Relaxed point defects in ScIn2Tl3Se6 (C2/m)

Each is one defect in a periodic cell, named by the atoms that it adds and removes. Nearby atoms may have rearranged, and its site needn't be the most stable one. Unless it was free, the lattice is the bulk crystal's, which may come from another functional.

Se in place of one Tl atom (In8Sc4Se25Tl11, charge +1), relaxed in r2SCAN+rVV10:
48
Lattice="10.4096 1.9908 0.0004 5.8134 -5.9723 7.653 4.5962 -7.9631 -7.6526" pbc="T T T"
Se 6.924 -7.882 -6.196
Se 10.351 -5.915 -6.224
Tl 5.824 -5.929 -3.979
Tl 16.305 -7.895 -3.932
Tl 12.634 -6.079 -3.892
Tl 9.176 -4.08 -3.89
Tl 2.369 -4.025 -3.76
Se 9.548 -7.362 -3.057
Se 11.446 -11.986 -1.574
Se 15.002 -9.923 -1.631
Se 11.259 -8.097 -1.57
Se 15.037 -6.014 -1.577
Se 11.463 -4.054 -1.579
Se 11.49 -0.047 -1.584
Se 8.048 -10.069 -1.477
Se 8.167 -6.177 -1.529
Se 4.675 -3.98 -1.533
Se 8.075 -2.078 -1.489
In 13.864 -11.933 -0.135
In 13.879 -3.968 -0.106
Sc 10.255 -10.127 0.048
In 17.329 -10.017 -0.045
In 6.963 -8.062 0.048
Sc 10.415 -2.016 -0.044
In 3.436 -1.95 -0.018
In 6.945 0.025 -0.023
Sc 10.433 1.934 -0.015
In 14.107 -7.93 0.066
Sc 10.447 -5.958 0.09
In 6.813 -3.724 0.262
Se 12.661 -9.833 1.269
Se 5.851 -5.956 1.432
Se 12.757 -5.956 1.441
Se 12.726 -1.988 1.436
Se 9.291 -4.015 1.515
Se 9.334 -0.051 1.496
Se 9.297 -12.063 1.587
Se 9.321 -8.004 1.556
Se 16.267 -7.988 1.615
Se 5.705 -1.777 1.652
Tl 11.628 -7.969 3.789
Tl 8.091 -6.013 3.828
Tl 11.598 -3.965 3.795
Tl 4.633 -3.926 3.847
Tl 8.123 -2.017 3.777
Tl 15.022 -5.989 3.89
Se 10.428 -6.02 6.04
Se 13.935 -4.024 6.103

Se in place of one In atom (In7Sc4Se25Tl12, charge +1), relaxed in r2SCAN+rVV10:
48
Lattice="10.4096 1.9908 0.0004 5.8134 -5.9723 7.653 4.5962 -7.9631 -7.6526" pbc="T T T"
Se 6.896 -7.96 -6.164
Se 10.413 -6.032 -6.075
Tl 9.222 -8.007 -3.785
Tl 16.103 -7.95 -3.78
Tl 5.767 -5.981 -3.842
Tl 12.745 -5.978 -3.802
Tl 9.21 -3.984 -3.803
Se 11.469 -11.975 -1.583
Se 11.511 -7.973 -1.554
Se 11.503 -3.981 -1.566
Se 11.544 0.01 -1.567
Se 8.046 -10.005 -1.533
Se 15.021 -10.012 -1.509
Se 8.098 -5.999 -1.504
Se 15.036 -5.971 -1.484
Se 4.63 -4.025 -1.516
Se 8.081 -1.944 -1.524
In 3.459 -1.994 -0.054
In 13.826 -11.953 -0.012
Sc 10.394 -9.965 -0.033
In 6.942 -7.968 0.046
In 13.872 -7.97 -0.022
Sc 10.422 -5.975 -0.031
In 6.976 -3.994 0.011
In 13.864 -3.959 0.023
Sc 10.44 -2.001 -0.042
Se 6.946 -0.015 0.035
In 17.36 -9.971 0.053
Se 9.327 -11.944 1.521
Se 12.691 -9.939 1.484
Se 9.314 -7.973 1.498
Se 12.714 -5.95 1.5
Se 9.348 -3.966 1.497
Se 5.822 -1.941 1.458
Se 12.699 -1.922 1.519
Se 9.233 -0.027 1.459
Se 16.202 -7.968 1.562
Se 5.837 -5.912 1.61
Tl 8.137 -9.96 3.805
Tl 11.56 -7.964 3.765
Tl 8.194 -5.966 3.791
Tl 15.06 -5.935 3.824
Tl 11.616 -3.964 3.808
Tl 4.65 -3.932 3.823
Tl 8.113 -2.006 3.815
Se 10.528 -5.969 6.153
Se 13.907 -4.031 6.223
Sc 16.213 -3.983 7.623

Sc in place of one Se atom (In8Sc5Se23Tl12, charge +1), loosely relaxed in r2SCAN+rVV10:
48
Lattice="10.4096 1.9908 0.0004 5.8134 -5.9723 7.653 4.5962 -7.9631 -7.6526" pbc="T T T"
Sc 14.982 -5.985 -7.587
Se 7.001 -8.026 -6.265
Se 10.139 -5.68 -5.97
Tl 12.646 -6.051 -3.876
Tl 5.899 -6.032 -3.86
Tl 16.36 -8.022 -3.818
Tl 9.214 -7.942 -3.739
Tl 9.042 -3.848 -3.667
Tl 12.521 -9.98 -3.329
Se 4.523 -4.062 -1.765
Se 14.851 -9.996 -1.667
Se 14.992 -6.07 -1.664
Se 11.378 0.078 -1.719
Se 11.472 -4.072 -1.63
Se 11.406 -11.944 -1.47
Se 11.404 -7.984 -1.518
Se 8.104 -10.016 -1.424
Se 8.005 -5.959 -1.352
Se 8.311 -1.993 -1.259
In 3.287 -1.951 -0.427
Sc 10.699 -1.999 -0.154
In 13.825 -4.091 -0.146
In 13.784 -11.9 -0.01
In 6.893 -8.018 -0.003
In 13.857 -7.967 -0.029
Sc 10.346 -5.992 0.029
Sc 10.343 -9.951 0.107
In 17.424 -9.936 0.192
In 6.413 -4.11 0.21
In 6.525 0.163 0.212
Sc 7.943 -1.987 1.321
Se 12.975 -1.887 1.325
Se 12.65 -5.982 1.423
Se 12.644 -9.894 1.481
Se 16.137 -7.95 1.512
Se 9.298 -7.94 1.631
Se 5.563 -6.272 1.609
Se 9.361 -11.97 1.675
Se 9.623 -3.933 1.654
Se 9.614 -0.04 1.687
Tl 18.399 -7.98 3.744
Tl 8.01 -5.874 3.668
Tl 4.792 -3.915 3.685
Tl 11.65 -7.961 3.791
Tl 11.771 -3.868 3.802
Tl 14.66 -5.979 3.995
Se 10.351 -5.932 5.947
Se 13.84 -3.99 6.371

Sc in place of one Se atom (In8Sc5Se23Tl12, charge +3), loosely relaxed in r2SCAN+rVV10:
48
Lattice="10.4096 1.9908 0.0004 5.8134 -5.9723 7.653 4.5962 -7.9631 -7.6526" pbc="T T T"
Sc 14.939 -6.063 -7.46
Se 6.997 -8.079 -6.179
Se 10.091 -5.679 -5.812
Tl 9.621 -8.648 -4.513
Tl 5.931 -6.104 -4.02
Tl 16.381 -8.087 -3.866
Tl 12.606 -6.064 -3.856
Tl 8.972 -3.742 -3.893
Tl 12.631 -10.031 -3.173
Se 4.492 -4.032 -1.95
Se 11.306 -3.999 -1.717
Se 8.163 -6.189 -1.55
Se 15.039 -5.975 -1.64
Se 11.264 0.072 -1.647
Se 14.962 -10.019 -1.521
Se 11.408 -7.993 -1.522
Se 11.385 -12.005 -1.388
Se 8.095 -10.149 -1.396
Se 8.055 -2.054 -1.121
In 6.73 -4.272 -0.702
In 13.612 -3.988 -0.447
In 3.217 -1.974 -0.442
In 6.96 -8.14 -0.19
In 13.818 -7.928 -0.089
In 13.776 -11.929 0.049
Sc 10.453 -5.959 0.028
Sc 10.65 -1.976 -0.019
Sc 10.329 -9.951 0.13
In 17.354 -9.966 0.277
In 6.504 0.077 0.336
Se 12.998 -1.931 1.237
Se 12.826 -5.838 1.359
Se 12.624 -9.854 1.486
Se 16.112 -7.758 1.527
Sc 7.816 -2.265 1.535
Se 9.249 -7.876 1.568
Se 9.317 -11.966 1.729
Se 9.79 -3.938 1.679
Se 6.066 -4.158 1.756
Se 9.523 -0.161 1.775
Tl 11.519 -7.85 3.627
Tl 18.326 -7.895 3.654
Tl 7.976 -5.843 3.689
Tl 11.781 -3.939 3.923
Tl 14.685 -6.123 4.028
Tl 4.38 -4.29 4.28
Se 10.342 -5.959 6.059
Se 13.788 -4.141 6.552

Sc in place of one Se atom (In8Sc5Se23Tl12, charge +5), loosely relaxed in r2SCAN+rVV10:
48
Lattice="10.4096 1.9908 0.0004 5.8134 -5.9723 7.653 4.5962 -7.9631 -7.6526" pbc="T T T"
Sc 14.956 -6.002 -7.483
Se 6.882 -8.061 -6.016
Se 10.299 -5.873 -5.98
Tl 9.454 -8.313 -4.063
Tl 5.731 -6.048 -3.992
Tl 9.072 -3.811 -3.92
Tl 16.052 -8.02 -3.721
Tl 12.671 -5.959 -3.728
Tl 12.576 -10.076 -3.184
Se 4.345 -4.027 -1.787
Se 8.244 -6.245 -1.719
Se 11.3 -3.972 -1.623
Se 8.066 -10.091 -1.529
Se 14.894 -10.066 -1.496
Se 11.47 -8.012 -1.499
Se 15.038 -5.897 -1.471
Se 11.3 0.046 -1.539
Se 11.42 -12.03 -1.358
Se 7.937 -2.081 -1.09
In 6.697 -4.398 -0.887
In 7.003 -8.126 -0.171
In 13.567 -3.965 -0.229
In 3.172 -1.999 -0.204
In 13.855 -7.946 -0.014
Sc 10.449 -6.007 0.009
Sc 10.611 -1.983 0.028
In 6.89 0.291 0.022
Sc 10.325 -9.973 0.105
In 17.375 -9.964 0.107
In 13.755 -11.967 0.162
Se 12.623 -9.868 1.546
Se 9.189 -7.889 1.53
Se 16.147 -7.861 1.5
Se 12.78 -5.909 1.493
Sc 7.733 -2.602 1.534
Se 12.863 -1.916 1.476
Se 6.142 -4.662 1.613
Se 9.238 -11.957 1.654
Se 9.806 -3.986 1.694
Se 9.066 -0.199 1.686
Tl 15.268 -5.521 3.361
Tl 11.495 -7.865 3.698
Tl 18.314 -7.913 3.702
Tl 8.177 -5.896 3.833
Tl 11.746 -3.998 4.023
Tl 4.518 -4.025 4.053
Se 13.98 -3.99 6.243
Se 10.439 -6.056 6.353

Sc in place of one Se atom (In8Sc5Se23Tl12, charge -1), loosely relaxed in r2SCAN+rVV10:
48
Lattice="10.4096 1.9908 0.0004 5.8134 -5.9723 7.653 4.5962 -7.9631 -7.6526" pbc="T T T"
Sc 4.657 -7.902 -7.457
Se 6.947 -7.657 -6.069
Se 10.29 -5.712 -6.048
Tl 16.549 -7.854 -4.01
Tl 9.121 -3.986 -3.858
Tl 12.53 -6.036 -3.845
Tl 5.857 -5.922 -3.73
Tl 12.56 -1.951 -3.731
Tl 12.821 -9.882 -3.585
Se 15.028 -6.088 -1.669
Se 15.109 -9.872 -1.579
Se 4.472 -4.14 -1.551
Se 8.301 -1.95 -1.555
Se 11.445 -7.947 -1.471
Se 11.353 -4.01 -1.529
Se 11.501 -11.837 -1.416
Se 8.15 -9.879 -1.377
Se 11.516 0.118 -1.43
Se 8.07 -5.891 -1.301
In 13.635 -4.322 -0.257
In 3.485 -1.512 -0.137
In 7.019 0.13 -0.091
In 13.962 -11.779 -0.043
In 13.814 -7.975 -0.043
In 6.896 -7.89 0.018
Sc 10.35 -5.992 0.111
Sc 10.418 -1.91 0.055
Sc 10.395 -9.884 0.157
In 17.392 -9.805 0.178
In 7.375 -3.688 0.27
Sc 4.635 -3.896 1.007
Se 12.705 -9.867 1.542
Se 12.666 -6.059 1.547
Se 12.597 -2.101 1.51
Se 16.142 -7.839 1.561
Se 5.484 -6.198 1.622
Se 9.303 -11.879 1.718
Se 9.262 -7.921 1.696
Se 9.508 0.046 1.704
Se 9.584 -3.929 1.757
Tl 5.682 -1.204 2.121
Tl 7.956 -5.826 3.817
Tl 11.535 -8.008 3.927
Tl 11.934 -3.93 3.88
Tl 14.986 -5.869 3.998
Tl 4.749 -3.73 4.27
Se 10.314 -5.713 5.787
Se 14.048 -3.795 6.254

Sc in place of one Se atom (In8Sc5Se23Tl12, charge -3), loosely relaxed in r2SCAN+rVV10:
48
Lattice="10.4096 1.9908 0.0004 5.8134 -5.9723 7.653 4.5962 -7.9631 -7.6526" pbc="T T T"
Sc 12.577 -6.029 -6.429
Tl 7.657 -7.568 -5.624
Se 10.449 -6.425 -5.055
Tl 12.728 -9.665 -4.055
Tl 2.488 -4.179 -3.864
Tl 16.535 -7.811 -3.756
Tl 9.284 -4.062 -3.785
Tl 6.001 -5.708 -3.554
Tl 12.923 -6.079 -3.351
Se 11.555 -0.229 -1.851
Se 11.643 -11.843 -1.813
Se 15.182 -9.768 -1.782
Se 11.626 -7.917 -1.472
Se 11.6 -4.094 -1.547
Se 8.315 -9.776 -1.37
Se 15.267 -5.937 -1.41
Se 4.643 -3.923 -1.42
Se 8.185 -5.975 -1.294
Se 8.217 -2.142 -1.347
In 14.118 -11.905 -0.39
Sc 10.539 -2.066 -0.057
Sc 10.649 -10.026 -0.022
In 17.332 -9.665 -0.003
In 13.944 -7.896 0.039
In 3.35 -1.881 0.019
In 6.74 -0.266 -0.043
Sc 10.488 -5.997 0.111
In 14.002 -3.945 0.069
In 7.014 -4.034 0.22
In 7.104 -7.934 0.265
Se 12.905 -9.943 1.4
Se 12.717 -2.061 1.44
Se 9.989 -12.169 1.517
Se 12.769 -5.934 1.525
Se 9.873 0.086 1.451
Se 9.515 -8.063 1.654
Se 5.808 -5.984 1.736
Se 9.484 -3.972 1.674
Se 5.796 -2.185 1.677
Se 16.182 -7.813 1.758
Tl 11.9 -8.075 3.815
Tl 8.241 -6.037 3.768
Tl 11.864 -3.926 3.927
Tl 14.907 -6.044 4.023
Tl 4.468 -3.808 3.961
Se 10.654 -6.113 5.633
Se 14.328 -3.936 6.18
Sc 6.194 -6.04 7.259

Sc in place of one Se atom (In8Sc5Se23Tl12, charge +2, atomic moments summing to 0.6 μB), loosely relaxed in r2SCAN+rVV10:
48
Lattice="10.4096 1.9908 0.0004 5.8134 -5.9723 7.653 4.5962 -7.9631 -7.6526" pbc="T T T"
Sc 4.623 -7.944 -7.597
Se 7.006 -8.035 -6.25
Se 10.283 -5.876 -6.08
Tl 5.865 -6.043 -3.86
Tl 16.31 -8.021 -3.799
Tl 12.655 -6.008 -3.806
Tl 9.058 -3.934 -3.685
Tl 9.119 -7.911 -3.586
Tl 12.558 -9.965 -3.292
Se 4.485 -4.093 -1.734
Se 11.379 0.073 -1.698
Se 14.87 -10.007 -1.645
Se 14.983 -6.067 -1.607
Se 11.417 -4.046 -1.598
Se 11.442 -11.929 -1.471
Se 11.398 -7.967 -1.502
Se 8.091 -10.011 -1.418
Se 7.962 -5.94 -1.3
Se 8.247 -1.964 -1.232
In 3.273 -1.982 -0.397
In 6.787 0.282 -0.16
In 13.788 -4.089 -0.117
Sc 10.685 -1.978 -0.105
In 13.825 -11.937 -0.006
In 6.881 -8.038 0.037
In 13.846 -7.985 -0.019
Sc 10.319 -5.983 0.045
Sc 10.354 -9.951 0.107
In 17.434 -9.937 0.196
In 6.361 -4.105 0.218
Se 12.627 -5.984 1.436
Sc 7.886 -1.987 1.365
Se 12.944 -1.889 1.383
Se 12.677 -9.935 1.489
Se 16.114 -7.998 1.543
Se 9.291 -7.949 1.637
Se 9.36 -11.972 1.661
Se 5.556 -6.269 1.652
Se 9.583 -3.893 1.661
Se 9.512 0.014 1.658
Tl 4.859 -3.807 3.597
Tl 11.623 -7.994 3.74
Tl 8.005 -5.894 3.675
Tl 18.38 -7.979 3.757
Tl 11.741 -3.876 3.784
Tl 14.691 -6.025 3.871
Se 10.397 -5.989 5.977
Se 13.965 -3.858 6.2

Sc in place of one Se atom (In8Sc5Se23Tl12, charge +4, atomic moments summing to 0.6 μB), loosely relaxed in r2SCAN+rVV10:
48
Lattice="10.4096 1.9908 0.0004 5.8134 -5.9723 7.653 4.5962 -7.9631 -7.6526" pbc="T T T"
Sc 14.97 -6.022 -7.468
Se 6.983 -8.08 -6.113
Se 10.175 -5.792 -5.886
Tl 9.642 -8.646 -4.492
Tl 5.866 -6.088 -4.006
Tl 8.989 -3.855 -3.886
Tl 16.254 -8.063 -3.807
Tl 12.631 -6.007 -3.801
Tl 12.642 -10.045 -3.162
Se 4.45 -4.032 -1.898
Se 11.287 -3.971 -1.7
Se 8.163 -6.193 -1.58
Se 15.028 -5.957 -1.589
Se 11.29 0.085 -1.624
Se 8.103 -10.106 -1.462
Se 14.958 -10.043 -1.503
Se 11.404 -7.992 -1.542
Se 11.399 -12.006 -1.391
Se 8.005 -2.03 -1.108
In 6.718 -4.295 -0.726
In 13.584 -3.977 -0.386
In 3.214 -1.99 -0.379
In 6.962 -8.141 -0.184
In 13.817 -7.939 -0.078
Sc 10.447 -5.976 0.009
Sc 10.65 -1.959 -0.016
In 13.761 -11.947 0.08
Sc 10.332 -9.947 0.106
In 17.367 -9.945 0.214
In 6.677 0.175 0.199
Se 12.949 -1.916 1.309
Se 12.806 -5.863 1.381
Se 12.633 -9.858 1.496
Se 16.116 -7.813 1.51
Se 9.233 -7.877 1.55
Sc 7.834 -2.334 1.555
Se 9.288 -11.95 1.693
Se 6.067 -4.192 1.741
Se 9.8 -3.944 1.666
Se 9.383 -0.13 1.74
Tl 11.493 -7.868 3.619
Tl 18.32 -7.89 3.663
Tl 8.012 -5.836 3.695
Tl 11.767 -3.953 3.934
Tl 14.748 -6.12 3.965
Tl 4.389 -4.244 4.215
Se 10.385 -5.987 6.166
Se 13.867 -4.076 6.448

Sc in place of one Se atom (In8Sc5Se23Tl12, charge -2, atomic moments summing to 0.7 μB), loosely relaxed in r2SCAN+rVV10:
48
Lattice="10.4096 1.9908 0.0004 5.8134 -5.9723 7.653 4.5962 -7.9631 -7.6526" pbc="T T T"
Sc 12.64 -5.977 -6.366
Tl 7.535 -7.595 -5.653
Se 10.422 -6.55 -5.271
Tl 12.747 -9.671 -4.02
Tl 2.495 -4.161 -3.867
Tl 9.328 -4.155 -3.829
Tl 16.548 -7.814 -3.713
Tl 6.013 -5.711 -3.531
Tl 12.9 -6.056 -3.327
Se 11.553 -0.195 -1.851
Se 11.592 -11.855 -1.824
Se 15.193 -9.775 -1.745
Se 11.623 -7.902 -1.484
Se 11.596 -4.077 -1.549
Se 8.309 -9.795 -1.364
Se 15.242 -5.929 -1.417
Se 4.646 -3.918 -1.414
Se 8.237 -2.155 -1.381
Se 8.183 -5.991 -1.302
In 14.086 -11.885 -0.35
In 6.781 -0.322 -0.09
Sc 10.651 -10.001 -0.022
In 17.333 -9.655 0.043
In 13.939 -7.888 0.038
Sc 10.558 -2.053 -0.047
In 3.353 -1.88 0.004
Sc 10.488 -5.986 0.107
In 14.003 -3.937 0.076
In 7.016 -4.051 0.202
In 7.112 -7.941 0.264
Se 12.902 -9.914 1.416
Se 12.739 -2.045 1.448
Se 10.025 -12.138 1.526
Se 12.769 -5.918 1.52
Se 9.882 0.096 1.475
Se 9.514 -8.048 1.652
Se 5.832 -5.987 1.741
Se 9.495 -3.953 1.664
Se 5.847 -2.151 1.65
Se 16.169 -7.792 1.774
Tl 11.876 -8.075 3.807
Tl 8.264 -6.018 3.765
Tl 11.823 -3.892 3.884
Tl 14.9 -6.039 3.974
Tl 4.495 -3.861 3.978
Se 10.699 -6.088 5.714
Se 14.213 -4.019 6.261
Sc 6.183 -6.04 7.261

Sc in place of one Tl atom (In8Sc5Se24Tl11, charge +2), relaxed in r2SCAN+rVV10:
48
Lattice="10.4096 1.9908 0.0004 5.8134 -5.9723 7.653 4.5962 -7.9631 -7.6526" pbc="T T T"
Se 6.836 -7.927 -5.897
Se 10.262 -6.069 -5.689
Tl 12.89 -5.852 -3.942
Tl 16.042 -8.078 -3.781
Tl 5.623 -5.865 -3.803
Tl 9.148 -3.768 -3.817
Sc 9.371 -7.971 -3.59
Se 8.271 -9.841 -2.053
Se 11.464 -7.958 -2.029
Se 8.218 -6.136 -2.043
Se 11.535 -3.887 -1.715
Se 11.587 -12.042 -1.607
Se 11.476 0.015 -1.575
Se 15.087 -6.02 -1.543
Se 7.939 -2.027 -1.396
Se 15.138 -10.05 -1.32
Se 4.655 -3.921 -1.338
Sc 10.397 -9.935 -0.341
Sc 10.432 -5.946 -0.328
In 7.041 -7.913 -0.18
Sc 10.395 -1.999 -0.081
In 13.881 -3.985 -0.012
In 14.086 -7.945 0.148
In 13.793 -11.96 0.16
In 3.363 -1.983 0.18
In 6.898 -0.019 0.209
In 17.274 -10.133 0.282
In 6.832 -3.822 0.316
Se 9.361 -7.935 1.168
Se 9.287 -11.812 1.294
Se 12.639 -5.981 1.324
Se 9.316 -4.095 1.334
Se 12.593 -9.827 1.374
Se 16.409 -7.871 1.515
Se 5.898 -6.033 1.48
Se 12.637 -2.033 1.538
Se 9.295 -0.029 1.501
Se 5.698 -1.847 1.988
Tl 8.226 -6.06 3.742
Tl 8.289 -9.87 3.786
Tl 8.343 -2.118 3.79
Tl 11.507 -7.936 3.895
Tl 4.63 -4.234 3.886
Tl 11.527 -4.056 3.91
Tl 14.957 -5.988 3.969
Se 13.797 -4.037 6.29
Se 10.396 -6.021 6.396
Sc 5.826 -5.989 7.632

Tl in place of one Se atom (In8Sc4Se23Tl13, charge +1), relaxed in r2SCAN+rVV10:
48
Lattice="10.4096 1.9908 0.0004 5.8134 -5.9723 7.653 4.5962 -7.9631 -7.6526" pbc="T T T"
Sc 14.93 -6.028 -7.524
Se 6.952 -8.005 -6.169
Se 10.286 -5.883 -5.944
Tl 5.811 -6.002 -3.951
Tl 16.318 -7.978 -3.864
Tl 9.286 -3.841 -3.877
Tl 9.29 -8.046 -3.776
Tl 12.685 -5.997 -3.802
Tl 12.813 -9.972 -3.462
Se 8.275 -6.188 -1.694
Se 4.62 -3.912 -1.741
Se 15.067 -5.989 -1.583
Se 8.182 -2.046 -1.559
Se 11.249 0.015 -1.614
Se 15.036 -9.984 -1.486
Se 11.502 -7.98 -1.496
Se 11.521 -3.953 -1.519
Se 11.478 -11.969 -1.41
Se 8.132 -10.048 -1.41
In 7.066 -4.17 -0.571
In 3.154 -1.919 -0.408
In 13.903 -3.925 -0.157
In 13.892 -11.948 0.05
In 6.98 -7.96 -0.007
In 13.882 -7.938 -0.039
Sc 10.447 -5.928 0.032
Sc 10.409 -9.956 0.087
In 17.358 -9.992 0.142
Sc 10.405 -1.998 0.052
In 6.877 -0.103 0.143
Se 5.877 -5.719 1.291
Se 12.744 -5.863 1.449
Se 12.903 -1.858 1.375
Se 12.725 -9.887 1.53
Se 16.188 -7.834 1.541
Se 9.25 -3.963 1.511
Se 9.305 -11.953 1.645
Se 9.322 -7.905 1.572
Se 9.42 -0.072 1.707
Tl 5.92 -2.343 1.953
Tl 14.983 -5.772 3.644
Tl 11.65 -7.86 3.749
Tl 11.571 -3.888 3.673
Tl 18.463 -7.929 3.765
Tl 8.013 -5.905 3.792
Tl 4.6 -4.185 4.219
Se 10.315 -5.969 6.011
Se 13.808 -4.081 6.297

Tl in place of one Se atom (In8Sc4Se23Tl13, charge +3), loosely relaxed in r2SCAN+rVV10:
48
Lattice="10.4096 1.9908 0.0004 5.8134 -5.9723 7.653 4.5962 -7.9631 -7.6526" pbc="T T T"
Sc 14.94 -5.983 -7.581
Se 6.869 -8.001 -6.052
Se 10.421 -5.991 -6.096
Tl 9.339 -8.138 -3.9
Tl 5.709 -5.991 -3.912
Tl 9.281 -3.931 -3.913
Tl 16.119 -7.987 -3.748
Tl 12.705 -5.95 -3.742
Tl 12.806 -9.987 -3.238
Se 8.264 -6.208 -1.746
Se 4.497 -3.944 -1.633
Se 8.096 -10.003 -1.52
Se 15.002 -10.028 -1.451
Se 11.503 -7.962 -1.494
Se 15.029 -5.974 -1.514
Se 11.47 -3.948 -1.511
Se 8.055 -2.016 -1.479
Se 11.34 0.008 -1.544
Se 11.515 -11.981 -1.413
In 6.937 -4.282 -0.678
In 3.157 -1.976 -0.161
In 7.042 0.235 -0.2
In 6.957 -7.978 -0.019
In 13.866 -7.94 0.012
Sc 10.417 -5.932 0.025
In 13.848 -3.947 -0.047
Sc 10.424 -2.029 0.048
In 13.85 -11.965 0.149
Sc 10.388 -9.948 0.056
In 17.403 -9.914 0.083
Se 5.9 -5.754 1.351
Se 9.283 -7.923 1.528
Se 16.188 -7.894 1.53
Se 12.709 -5.891 1.5
Se 9.235 -3.964 1.518
Se 12.792 -1.913 1.544
Se 9.152 -0.049 1.548
Se 9.275 -11.938 1.581
Se 12.694 -9.89 1.562
Tl 6.675 -2.29 1.767
Tl 15.032 -5.827 3.633
Tl 11.542 -7.891 3.745
Tl 11.484 -3.959 3.746
Tl 18.44 -7.936 3.763
Tl 8.088 -5.962 3.756
Tl 4.71 -3.94 3.966
Se 13.969 -3.854 6.046
Se 10.447 -6.061 6.302

Tl in place of one Se atom (In8Sc4Se23Tl13, charge -1), relaxed in r2SCAN+rVV10:
48
Lattice="10.4096 1.9908 0.0004 5.8134 -5.9723 7.653 4.5962 -7.9631 -7.6526" pbc="T T T"
Sc 15.029 -6.001 -7.59
Se 7.061 -8.054 -6.34
Se 10.3 -5.837 -6.013
Tl 16.44 -7.924 -3.949
Tl 5.925 -6.033 -3.929
Tl 12.662 -5.985 -3.829
Tl 9.173 -3.973 -3.721
Tl 12.792 -9.932 -3.599
Tl 9.068 -7.852 -3.575
Se 4.57 -4.065 -1.852
Se 11.295 0.011 -1.698
Se 15.072 -9.993 -1.616
Se 15.059 -6.043 -1.639
Se 11.521 -11.934 -1.493
Se 11.42 -7.954 -1.548
Se 11.491 -4.001 -1.519
Se 8.266 -2.024 -1.489
Se 8.124 -9.992 -1.375
Se 8.022 -5.914 -1.312
In 3.243 -2.021 -0.574
In 13.962 -11.969 -0.074
In 13.875 -7.983 -0.104
In 13.911 -4.013 -0.127
In 6.78 -3.86 0.022
Sc 10.418 -2.003 0.02
In 17.371 -9.969 0.133
Sc 10.427 -9.946 0.058
In 6.919 -7.972 0.113
Sc 10.344 -5.924 0.074
In 7.029 -0.015 0.079
Se 12.938 -1.872 1.309
Se 12.745 -9.948 1.432
Se 12.693 -5.978 1.39
Se 9.385 -11.965 1.616
Se 9.339 -7.964 1.631
Se 16.115 -7.959 1.55
Se 5.667 -6.089 1.551
Se 9.406 -3.92 1.647
Se 9.546 0.001 1.679
Tl 5.766 -1.896 1.956
Tl 11.712 -3.922 3.631
Tl 8.028 -5.9 3.739
Tl 11.745 -8.003 3.776
Tl 18.421 -8.023 3.762
Tl 14.801 -5.957 3.755
Tl 4.639 -4.061 4.059
Se 10.425 -6.015 5.901
Se 13.919 -3.982 6.249

Tl in place of one Se atom (In8Sc4Se23Tl13, charge -3), relaxed in r2SCAN+rVV10:
48
Lattice="10.4096 1.9908 0.0004 5.8134 -5.9723 7.653 4.5962 -7.9631 -7.6526" pbc="T T T"
Se 6.868 -7.841 -6.223
Se 10.305 -5.905 -6.065
Tl 16.441 -7.964 -4.108
Tl 5.859 -5.974 -3.851
Tl 12.656 -6.034 -3.867
Tl 12.754 -9.922 -3.767
Tl 9.147 -4.043 -3.797
Tl 12.652 -2.004 -3.776
Tl 9.082 -7.86 -3.668
Se 4.591 -4.085 -1.808
Se 15.046 -6.07 -1.666
Se 11.481 -4.059 -1.576
Se 8.293 -2.056 -1.617
Se 11.478 -11.898 -1.522
Se 15.096 -9.942 -1.548
Se 11.424 -7.977 -1.546
Se 11.516 0.018 -1.54
Se 8.112 -9.984 -1.406
Se 8.057 -5.929 -1.307
In 13.887 -4.028 -0.159
In 13.923 -11.943 -0.112
In 13.868 -7.968 -0.061
In 3.552 -1.985 -0.135
In 6.97 -0.027 -0.099
Sc 10.441 -2.028 -0.007
Sc 10.434 1.952 0.045
In 17.333 -9.95 0.145
Sc 10.399 -9.946 0.058
In 6.918 -7.983 0.077
Sc 10.385 -5.961 0.075
In 6.888 -3.909 0.142
Se 12.717 -2.091 1.349
Se 12.714 -9.932 1.447
Se 12.728 -6.002 1.434
Se 5.636 -6.115 1.488
Se 9.308 -11.961 1.605
Se 9.316 -7.975 1.621
Se 16.128 -7.954 1.586
Se 9.456 -3.989 1.641
Se 9.495 -0.024 1.611
Tl 5.713 -1.843 1.798
Tl 8.009 -5.91 3.81
Tl 11.753 -3.911 3.751
Tl 11.667 -7.98 3.912
Tl 15.003 -5.928 3.911
Tl 4.646 -3.995 3.94
Se 10.344 -5.834 5.754
Se 13.955 -3.94 6.194

Tl in place of one Se atom (In8Sc4Se23Tl13, charge +2, atomic moments summing to 0.6 μB), loosely relaxed in r2SCAN+rVV10:
48
Lattice="10.4096 1.9908 0.0004 5.8134 -5.9723 7.653 4.5962 -7.9631 -7.6526" pbc="T T T"
Sc 14.937 -6.011 -7.555
Se 6.904 -8.003 -6.106
Se 10.371 -5.975 -6.047
Tl 5.741 -6.012 -3.908
Tl 9.299 -3.922 -3.894
Tl 9.287 -8.11 -3.835
Tl 16.203 -7.999 -3.81
Tl 12.681 -5.983 -3.757
Tl 12.819 -9.973 -3.307
Se 8.262 -6.206 -1.714
Se 4.555 -3.932 -1.676
Se 8.131 -2.047 -1.554
Se 11.296 0.005 -1.577
Se 8.121 -10.015 -1.461
Se 11.497 -7.976 -1.477
Se 15.037 -5.999 -1.538
Se 11.489 -3.955 -1.495
Se 11.504 -11.965 -1.403
Se 15.027 -10.003 -1.443
In 7 -4.232 -0.613
In 3.15 -1.954 -0.268
In 13.873 -3.946 -0.095
In 6.983 0.115 -0.128
In 6.962 -7.977 -0.007
In 13.859 -7.944 0.01
Sc 10.42 -5.937 0.043
In 13.868 -11.96 0.104
Sc 10.391 -9.949 0.083
In 17.385 -9.948 0.101
Sc 10.405 -2.008 0.056
Se 5.877 -5.757 1.325
Se 16.187 -7.878 1.541
Se 12.71 -5.876 1.492
Se 9.196 -3.953 1.504
Se 12.841 -1.898 1.465
Se 9.28 -11.958 1.611
Se 12.708 -9.904 1.566
Se 9.293 -7.914 1.567
Se 9.282 -0.055 1.629
Tl 6.436 -2.173 1.808
Tl 15.011 -5.814 3.629
Tl 11.594 -7.888 3.747
Tl 11.501 -3.915 3.705
Tl 18.444 -7.941 3.776
Tl 8.038 -5.939 3.794
Tl 4.716 -4.001 4.018
Se 13.922 -3.922 6.11
Se 10.368 -6.021 6.152
